Relaxed structures from a DFT study of a free-standing (111) film of 5 cation layers cut from polar orthorhombic (Pca21) Hf0.5Zr0.5O2; polar axis c, Hf and Zr in alternate planes, with 5 H2O taken up on each face per 45 Å² cell

They can include metastable forms, forms that only their symmetry keeps from distorting, and reference structures, such as a clean host or a free molecule. Many lattices were held, and may come from another functional. Learned potentials proposed many of the starting structures, and made any amorphous part.

A film (20 H, 10 Hf, 50 O and 10 Zr atoms), relaxed in r2SCAN+rVV10:
90
Lattice="7.1419 0 0 3.5415 6.3552 0 0 0 34.4" pbc="T T F"
H 3.218 0.885 7.008
O 3.32 0.913 7.962
H 2.602 1.504 8.281
H 4.886 1.675 8.614
H 4.144 4.259 8.59
O 3.316 4.601 8.944
H 6.36 5.168 8.942
H 7.887 3.199 8.987
H 2.327 3.492 8.965
O 5.719 1.833 9.102
O 1.609 2.75 9.11
H 5.892 2.816 9.11
H 8.72 5.82 9.34
H 0.626 0.423 9.377
O 6.476 4.355 9.45
O 1.072 0.214 10.206
O 8.683 5.855 10.302
O 3.698 2.623 10.751
Zr 3.513 4.796 11.094
Zr 1.889 1.817 11.331
O 6.963 2.565 11.35
Hf 5.286 1.428 11.386
Hf 7.144 4.645 11.467
O 3.416 0.318 11.967
O 9.022 3.858 12.005
O 5.182 4.577 12.122
O 6.488 0.058 12.41
O 1.608 1.546 13.32
O 4.735 2.083 13.251
O 7.22 4.611 13.621
Zr 3.495 0.509 14.169
Zr 5.371 3.746 14.264
O 3.377 4.518 14.269
Hf 7.16 0.286 14.389
Hf 8.823 3.425 14.362
O 6.969 2.311 14.942
O 5.414 5.832 14.972
O 5.209 0.125 15.088
O 2.941 2.104 15.41
O 8.259 4.081 16.203
O 5.15 3.536 16.293
O 7.231 0.252 16.579
Zr 7.043 2.495 17.116
O 3.387 0.165 17.209
Zr 8.933 5.74 17.237
Hf 5.227 5.42 17.313
Hf 3.594 2.301 17.393
O 5.432 1.466 17.943
O 3.369 4.315 17.918
O 1.621 2.123 18.047
O 6.501 4.106 18.362
O 4.651 6.074 19.167
O 8.722 5.55 19.276
O 3.653 2.266 19.552
Zr 3.455 4.51 20.13
Zr 1.798 1.392 20.166
O 6.939 2.157 20.159
Hf 5.244 1.075 20.301
Hf 7.143 4.28 20.328
O 6.894 6.31 20.798
O 8.966 3.456 20.88
O 5.189 4.101 21.028
O 10.036 6.116 21.389
O 4.609 1.712 22.148
O 1.615 1.186 22.217
O 7.248 4.333 22.513
Zr 3.401 0.108 22.932
O 3.287 4.135 23.137
Zr 5.362 3.411 23.187
Hf 8.736 3.025 23.261
Hf 10.658 6.315 23.375
O 6.863 2 23.662
O 5.352 5.491 23.75
O 8.658 6.15 24.071
O 2.854 1.636 24.39
H 8.535 5.329 24.663
H 3.601 2.158 24.801
O 8.371 3.854 25.103
O 4.881 3.12 25.211
H 7.576 3.601 25.582
H 4.375 3.863 25.57
O 3.611 6.084 25.593
H 2.546 0.967 25.895
H 6.487 0.197 26.122
H 4.466 6.237 26.057
H 5.261 1.849 26.328
O 2.44 0.475 26.75
O 5.42 1.066 26.91
H 4.555 0.634 26.972
H 2.177 1.143 27.392

A film (20 H, 10 Hf, 50 O and 10 Zr atoms), relaxed in r2SCAN+rVV10:
90
Lattice="7.1419 0 0 3.5415 6.3552 0 0 0 34.8" pbc="T T F"
H 0.373 0.301 7.003
O 6.952 0.214 7.774
H 3.415 5.614 8.13
H 6.09 1.419 8.651
H 4.047 3.694 8.854
H 2.206 3.352 9.093
O 3.418 4.4 9.051
O 5.501 1.936 9.242
H 7.786 3.282 9.208
O 8.589 2.733 9.319
H 5.86 2.868 9.3
H 5.954 5.119 9.258
H 0.76 0.407 9.431
H 8.507 5.808 9.467
O 6.442 4.375 9.629
O 1.052 0.163 10.326
O 8.697 5.822 10.411
O 3.631 2.609 10.94
Zr 3.473 4.757 11.232
Hf 5.231 1.402 11.512
Zr 1.824 1.785 11.466
O 6.909 2.537 11.523
Hf 7.108 4.62 11.64
O 3.381 0.289 12.097
O 8.973 3.839 12.166
O 5.134 4.556 12.275
O 6.446 0.028 12.531
O 4.699 2.048 13.392
O 1.565 1.515 13.458
O 7.171 4.589 13.779
Zr 3.449 0.484 14.309
Zr 5.32 3.715 14.409
O 3.33 4.493 14.413
Hf 7.113 0.258 14.523
Hf 8.779 3.395 14.502
O 6.927 2.283 15.084
O 5.364 5.809 15.112
O 5.164 0.096 15.227
O 2.901 2.079 15.548
O 8.219 4.052 16.346
O 5.105 3.511 16.436
O 7.184 0.225 16.718
O 3.344 0.139 17.343
Zr 7 2.469 17.257
Zr 8.889 5.713 17.373
Hf 3.549 2.274 17.535
Hf 5.183 5.397 17.455
O 5.387 1.441 18.084
O 3.323 4.288 18.06
O 1.577 2.09 18.186
O 6.458 4.081 18.504
O 4.607 6.05 19.309
O 8.674 5.53 19.414
O 3.608 2.237 19.692
Zr 1.75 1.372 20.314
O 6.891 2.13 20.301
Zr 3.409 4.482 20.266
Hf 5.195 1.049 20.433
Hf 7.101 4.255 20.47
O 6.841 6.282 20.94
O 8.922 3.433 20.995
O 5.143 4.063 21.17
O 9.991 6.092 21.525
O 4.556 1.678 22.285
O 1.571 1.175 22.373
O 7.22 4.308 22.657
Zr 3.357 0.084 23.072
Zr 5.309 3.379 23.311
O 3.225 4.112 23.282
Hf 8.681 2.999 23.463
Hf 10.619 6.294 23.498
O 6.793 1.972 23.797
O 5.299 5.444 23.841
O 8.623 6.149 24.248
O 2.782 1.568 24.56
H 8.538 5.382 24.88
H 3.519 2.062 25.009
O 4.79 3.098 25.347
O 8.274 3.818 25.28
H 4.241 3.813 25.695
O 3.684 6.171 25.728
H 2.866 0.345 26.043
H 7.889 3.263 25.977
H 4.606 6.03 26.07
H 6.927 0.602 26.221
H 5.853 2.491 26.331
H 6.689 5.212 26.301
O 6.203 5.97 26.657
O 6.61 2.109 26.88
H 6.325 2.141 27.797

A film (20 H, 10 Hf, 50 O and 10 Zr atoms), relaxed in r2SCAN+rVV10:
90
Lattice="7.1419 0 0 3.5415 6.3552 0 0 0 34.8" pbc="T T F"
H 0.417 0.315 7.013
O 6.991 0.226 7.78
H 3.456 5.628 8.137
H 6.132 1.431 8.66
H 4.088 3.708 8.864
H 2.247 3.365 9.104
O 3.459 4.413 9.061
H 7.827 3.296 9.218
O 5.542 1.947 9.252
O 8.63 2.746 9.33
H 5.901 2.879 9.31
H 5.995 5.132 9.267
H 0.799 0.42 9.442
H 8.547 5.82 9.476
O 6.482 4.388 9.639
O 1.091 0.175 10.336
O 8.736 5.833 10.42
O 3.67 2.62 10.949
Zr 3.513 4.768 11.242
Hf 5.271 1.414 11.522
Zr 1.863 1.797 11.476
O 6.948 2.549 11.533
Hf 7.148 4.632 11.65
O 3.421 0.301 12.107
O 9.012 3.851 12.176
O 5.173 4.568 12.285
O 6.486 0.039 12.541
O 4.74 2.059 13.402
O 1.605 1.526 13.469
O 7.21 4.602 13.788
Zr 3.49 0.496 14.32
Zr 5.36 3.727 14.418
O 3.37 4.505 14.424
Hf 7.152 0.271 14.534
Hf 8.818 3.408 14.513
O 6.967 2.296 15.095
O 5.405 5.821 15.123
O 5.204 0.11 15.237
O 2.942 2.092 15.557
O 5.147 3.522 16.446
O 8.258 4.066 16.356
O 7.224 0.239 16.728
Zr 7.039 2.484 17.271
O 3.384 0.153 17.354
Zr 8.929 5.727 17.386
Hf 3.591 2.286 17.541
Hf 5.224 5.409 17.461
O 5.427 1.453 18.095
O 3.365 4.301 18.065
O 1.619 2.107 18.195
O 6.498 4.097 18.517
O 4.645 6.062 19.315
O 8.72 5.538 19.428
O 3.648 2.258 19.699
Zr 1.795 1.379 20.316
O 6.934 2.145 20.311
Zr 3.452 4.493 20.266
Hf 5.233 1.066 20.45
Hf 7.139 4.27 20.492
O 6.888 6.299 20.946
O 8.968 3.443 21.036
O 5.18 4.085 21.179
O 10.034 6.109 21.532
O 4.581 1.698 22.298
O 1.618 1.164 22.363
O 7.264 4.35 22.675
Zr 3.407 0.098 23.1
O 3.258 4.149 23.32
Hf 8.729 3.006 23.416
Zr 5.333 3.403 23.351
Hf 10.659 6.321 23.49
O 6.85 2.015 23.741
O 5.333 5.462 23.87
O 8.696 6.185 24.286
O 2.764 1.557 24.557
H 8.545 5.364 24.85
H 3.511 1.976 25.051
O 4.859 2.997 25.32
O 8.37 3.84 25.266
O 0.463 0.246 25.738
H 1.414 0.448 25.686
H 7.737 3.439 25.889
H 4.282 3.563 25.903
H 7.191 1.038 26.215
H 5.868 2.577 26.268
H 2.471 4.092 26.467
H 3.521 5.162 26.794
O 6.679 2.337 26.872
O 3.274 4.249 27.013
H 6.392 2.382 27.787
